Relaxed structures: Fm-3m KBr(100) on I213 Hg3S2Cl2(100)

4 cells of KBr(100) on 1 of Hg3S2Cl2(100), with [01-1] along [001]; the film is strained by −3.1% and −3.1% in the plane and +0.5% along its normal. The learned potential PET-MAD placed the film on the substrate, for up to three pairs of terminations. DFT then relaxed up to 6 Å on each side of the interface, with the rest of the substrate held and the rest of the film rigid, and the same atoms of each slab alone.

The interface (24 Br, 20 Cl, 30 Hg, 24 K and 20 S atoms), relaxed in r2SCAN+rVV10:
118
Lattice="8.9731 0 0 0 8.9731 0 0 0 53.76" pbc="T T F"
Cl 2.184 2.167 6.732
Cl 2.663 6.208 6.947
Cl 7.026 6.639 7.102
Cl 6.431 2.483 7.412
Hg 0.351 6.099 7.532
Hg 3.851 3.179 8.041
Hg 6.71 0.138 8.819
S 4.303 0.095 9.213
Hg 0.505 2.275 9.232
S 0.14 8.861 9.173
Hg 4.116 6.69 9.485
S 0.291 4.597 9.693
Hg 6.897 4.441 9.87
S 4.5 4.388 10.003
Cl 6.867 2.016 11.496
Cl 6.644 6.919 11.521
Hg 4.47 0.482 11.621
Hg 8.966 8.519 11.602
Cl 2.138 2.138 11.72
Cl 2.349 6.836 11.72
Hg 2.243 4.487 13.374
S 4.645 4.328 13.698
S 8.814 4.645 13.698
Hg 8.489 2.243 13.857
Hg 4.97 6.73 13.857
S 4.645 0.159 14.016
S 8.814 8.814 14.016
Hg 2.243 0 14.341
Cl 2.138 2.349 15.995
Cl 2.349 6.624 15.995
Hg 4.487 4.003 16.101
Hg 0 4.97 16.101
Cl 6.836 2.349 16.206
Cl 6.624 6.624 16.206
Hg 6.73 0 17.86
S 4.328 0.159 18.185
S 0.159 8.814 18.185
Hg 0.484 2.243 18.344
Hg 4.003 6.73 18.344
S 4.328 4.328 18.503
S 0.159 4.645 18.503
Hg 6.73 4.487 18.827
Cl 6.836 2.138 20.481
Cl 6.624 6.836 20.481
Hg 4.487 0.484 20.587
Hg 0 8.489 20.587
Cl 2.138 2.138 20.693
Cl 2.349 6.836 20.693
Hg 2.243 4.487 22.347
S 4.645 4.328 22.672
S 8.814 4.645 22.672
Hg 8.489 2.243 22.83
Hg 4.97 6.73 22.83
S 4.639 0.15 22.991
S 8.819 8.823 22.991
Hg 2.243 8.971 23.325
Cl 2.133 2.399 24.967
Cl 2.353 6.569 24.968
Hg 4.439 3.94 25.056
Hg 0.049 5.026 25.058
Cl 6.821 2.457 25.243
Cl 6.637 6.503 25.244
Hg 6.729 8.966 27.138
S 4.367 0.154 27.245
S 0.118 8.804 27.239
Hg 0.357 2.157 27.285
Hg 4.129 6.801 27.289
S 4.331 4.389 27.478
S 0.155 4.568 27.479
Hg 6.73 4.479 27.62
Br 6.808 2.313 30.321
Br 6.65 6.628 30.322
K 4.485 0.076 30.437
K 0.001 8.866 30.431
Br 2.143 2.216 30.544
Br 2.342 6.724 30.544
K 4.411 4.382 30.678
K 0.074 4.559 30.679
Br 4.507 0.001 33.785
K 2.213 2.191 33.81
K 6.756 2.218 33.759
K 2.269 6.726 33.811
K 6.699 6.699 33.761
Br 8.947 8.916 33.783
Br 4.481 4.432 33.875
Br 0 4.485 33.876
Br 2.239 2.213 37.1
Br 6.726 2.213 37.1
K 4.482 4.456 37.1
K 8.969 4.456 37.1
Br 2.239 6.699 37.1
Br 6.726 6.699 37.1
K 4.482 8.943 37.1
K 8.969 8.943 37.1
K 2.239 2.213 40.39
K 6.726 2.213 40.39
Br 4.482 4.456 40.39
Br 8.969 4.456 40.39
K 2.239 6.699 40.39
K 6.726 6.699 40.39
Br 4.482 8.943 40.39
Br 8.969 8.943 40.39
Br 2.245 2.218 43.673
Br 6.732 2.218 43.673
K 0.003 4.461 43.683
K 4.49 4.461 43.683
Br 2.245 6.705 43.673
Br 6.732 6.705 43.673
K 0.003 8.948 43.683
K 4.49 8.948 43.683
K 2.24 2.214 46.953
K 6.726 2.214 46.953
Br 4.482 4.459 46.977
Br 8.969 4.459 46.977
K 2.24 6.701 46.953
K 6.726 6.701 46.953
Br 4.482 8.945 46.977
Br 8.969 8.945 46.977

The strained slab of Fm-3m KBr(100) alone (24 Br and 24 K atoms), relaxed in r2SCAN+rVV10:
48
Lattice="8.9731 0 0 0 8.9731 0 0 0 30.24" pbc="T T F"
Br 2.237 2.214 6.888
Br 6.72 2.214 6.896
K 4.48 4.456 6.921
K 8.964 4.456 6.924
Br 2.233 6.7 6.889
Br 6.722 6.699 6.895
K 4.48 8.94 6.914
K 8.963 8.945 6.91
K 2.233 2.204 10.185
K 6.724 2.205 10.185
Br 4.476 4.448 10.195
Br 8.963 4.449 10.196
K 2.236 6.693 10.185
K 6.719 6.692 10.185
Br 4.477 8.937 10.194
Br 8.963 8.934 10.19
Br 2.232 2.203 13.476
Br 6.719 2.203 13.476
K 4.475 4.447 13.476
K 8.962 4.447 13.476
Br 2.232 6.69 13.476
Br 6.719 6.69 13.476
K 4.475 8.933 13.476
K 8.962 8.933 13.476
K 2.232 2.203 16.766
K 6.719 2.203 16.766
Br 4.475 4.447 16.766
Br 8.962 4.447 16.766
K 2.232 6.69 16.766
K 6.719 6.69 16.766
Br 4.475 8.933 16.766
Br 8.962 8.933 16.766
Br 2.239 2.209 20.049
Br 6.725 2.209 20.049
Br 2.239 6.695 20.049
Br 6.725 6.695 20.049
K 4.483 4.452 20.059
K 8.97 4.452 20.059
K 4.483 8.938 20.059
K 8.97 8.938 20.059
K 2.233 2.205 23.329
K 6.72 2.205 23.329
K 2.233 6.691 23.329
K 6.72 6.691 23.329
Br 4.475 4.449 23.352
Br 8.962 4.449 23.352
Br 4.475 8.936 23.352
Br 8.962 8.936 23.352

The interface (24 Br, 20 Cl, 30 Hg, 24 K and 20 S atoms), relaxed in r2SCAN+rVV10:
118
Lattice="8.9731 0 0 0 8.9731 0 0 0 53.76" pbc="T T F"
S 4.634 4.394 6.996
Hg 2.245 4.48 7.029
S 8.828 4.58 6.999
S 8.874 8.822 7.037
S 4.592 0.156 7.052
Hg 2.245 0 7.158
Hg 8.64 2.159 7.187
Hg 4.815 6.817 7.189
Cl 2.144 2.444 9.215
Cl 2.34 6.532 9.219
Hg 4.575 3.957 9.423
Hg 8.89 5.017 9.424
Cl 6.85 2.377 9.484
Cl 6.606 6.593 9.491
Hg 6.73 8.972 11.155
S 4.328 0.159 11.486
S 0.159 8.814 11.486
Hg 0.484 2.243 11.645
Hg 4.003 6.73 11.645
S 4.328 4.328 11.803
S 0.159 4.645 11.803
Hg 6.73 4.487 12.128
Cl 6.836 2.138 13.782
Cl 6.624 6.836 13.782
Hg 4.487 0.484 13.888
Hg 0 8.489 13.888
Cl 2.138 2.138 13.994
Cl 2.349 6.836 13.994
Hg 2.243 4.487 15.648
S 4.645 4.328 15.972
S 8.814 4.645 15.972
Hg 8.489 2.243 16.131
Hg 4.97 6.73 16.131
S 4.645 0.159 16.29
S 8.814 8.814 16.29
Hg 2.243 0 16.615
Cl 2.138 2.349 18.269
Cl 2.349 6.624 18.269
Hg 4.487 4.003 18.375
Hg 0 4.97 18.375
Cl 6.836 2.349 18.48
Cl 6.624 6.624 18.48
Hg 6.73 0 20.134
S 4.328 0.159 20.459
S 0.159 8.814 20.459
Hg 0.484 2.243 20.618
Hg 4.003 6.73 20.618
S 4.328 4.328 20.777
S 0.159 4.645 20.777
Hg 6.73 4.487 21.101
Cl 6.833 2.111 22.73
Cl 6.629 6.86 22.729
Hg 4.482 0.489 22.857
Hg 0.009 8.476 22.855
Cl 2.134 2.093 22.96
Cl 2.357 6.869 22.962
Hg 2.25 4.48 24.65
S 4.644 4.391 24.88
S 8.83 4.571 24.88
Hg 8.532 2.196 25.055
Hg 4.939 6.766 25.061
S 4.636 0.175 25.267
S 8.831 8.787 25.265
Hg 2.247 8.965 25.55
Cl 2.307 2.47 27.22
Cl 2.193 6.491 27.218
Hg 4.649 3.944 27.308
Hg 8.83 5.002 27.311
Cl 6.856 2.499 27.392
Cl 6.62 6.449 27.396
Br 4.499 4.374 29.959
Br 0.024 4.551 29.955
K 2.189 2.116 30.19
K 2.34 6.805 30.189
K 6.82 2.11 30.321
K 6.681 6.811 30.327
Br 4.498 0.046 30.479
Br 0.03 8.875 30.479
Br 2.236 2.231 33.56
Br 6.771 2.225 33.604
K 4.501 4.414 33.577
K 0.021 4.466 33.577
Br 2.286 6.65 33.556
Br 6.724 6.655 33.603
K 0.028 8.905 33.637
K 4.494 8.948 33.635
K 2.264 2.191 36.884
K 6.751 2.191 36.884
Br 0.021 4.434 36.884
Br 4.508 4.434 36.884
K 2.264 6.678 36.884
K 6.751 6.678 36.884
Br 0.021 8.921 36.884
Br 4.508 8.921 36.884
Br 2.264 2.191 40.175
Br 6.751 2.191 40.175
K 0.021 4.434 40.175
K 4.508 4.434 40.175
Br 2.264 6.678 40.175
Br 6.751 6.678 40.175
K 0.021 8.921 40.175
K 4.508 8.921 40.175
K 2.272 2.196 43.467
K 6.759 2.196 43.467
Br 0.028 4.44 43.458
Br 4.514 4.44 43.458
K 2.272 6.683 43.467
K 6.759 6.683 43.467
Br 0.028 8.926 43.458
Br 4.514 8.926 43.458
K 0.022 4.436 46.737
K 4.509 4.436 46.737
K 0.022 8.922 46.737
K 4.509 8.922 46.737
Br 2.264 2.194 46.761
Br 6.751 2.194 46.761
Br 2.264 6.68 46.761
Br 6.751 6.68 46.761
